Relaxed structures: Fm-3m PbSe(110) on Pm-3m LaAlO3(110)

3 cells of PbSe(110) on 4 of LaAlO3(110), with [1-1-2] along [001]; the film is strained by +0.3% and +0.3% in the plane and −0.2% along its normal. The learned potential PET-MAD placed the film on the substrate, for up to three pairs of terminations. DFT then relaxed up to 6 Å on each side of the interface, with the rest of the substrate held and the rest of the film rigid, and the same atoms of each slab alone.

The strained slab of Fm-3m PbSe(110) alone (33 Pb and 33 Se atoms), relaxed in r2SCAN+rVV10:
66
Lattice="7.5497 0 0 0 10.6769 0 0 0 34.56" pbc="T T F"
Se 1.098 0.532 6.53
Se 3.615 4.088 6.53
Se 6.131 7.649 6.53
Pb 5.891 2.492 6.564
Pb 0.858 6.047 6.566
Pb 3.373 9.608 6.564
Se 4.804 0.587 8.486
Pb 2.276 2.377 8.468
Se 7.321 4.146 8.487
Pb 4.793 5.933 8.468
Se 2.288 7.704 8.486
Pb 7.31 9.493 8.468
Se 1.099 0.538 10.862
Pb 6.01 2.408 10.862
Se 3.616 4.097 10.862
Pb 0.977 5.966 10.862
Se 6.133 7.656 10.862
Pb 3.493 9.524 10.862
Se 4.807 0.586 12.944
Pb 2.29 2.365 12.944
Se 7.323 4.145 12.944
Pb 4.807 5.924 12.944
Se 2.29 7.704 12.944
Pb 7.323 9.483 12.944
Se 1.032 0.586 15.112
Pb 6.065 2.365 15.112
Se 3.548 4.145 15.112
Pb 1.032 5.924 15.112
Se 6.065 7.704 15.112
Pb 3.548 9.483 15.112
Se 4.807 0.586 17.281
Pb 2.29 2.365 17.281
Se 7.323 4.145 17.281
Pb 4.807 5.924 17.281
Se 2.29 7.704 17.281
Pb 7.323 9.483 17.281
Se 1.032 0.586 19.449
Pb 6.065 2.365 19.449
Se 3.548 4.145 19.449
Pb 1.032 5.924 19.449
Se 6.065 7.704 19.449
Pb 3.548 9.483 19.449
Se 4.807 0.586 21.618
Pb 2.29 2.365 21.618
Se 7.323 4.145 21.618
Pb 4.807 5.924 21.618
Se 2.29 7.704 21.618
Pb 7.323 9.483 21.618
Se 1.085 0.547 23.692
Pb 6.007 2.409 23.696
Se 3.602 4.106 23.692
Pb 0.974 5.968 23.696
Se 6.118 7.665 23.692
Pb 3.491 9.527 23.696
Se 4.805 0.587 26.079
Pb 2.278 2.375 26.091
Se 7.322 4.145 26.079
Pb 4.795 5.934 26.091
Se 2.288 7.704 26.079
Pb 7.311 9.493 26.091
Se 1.105 0.533 28.03
Pb 5.896 2.488 28.001
Se 3.622 4.092 28.03
Pb 0.863 6.047 28.001
Se 6.139 7.651 28.03
Pb 3.379 9.606 28.001
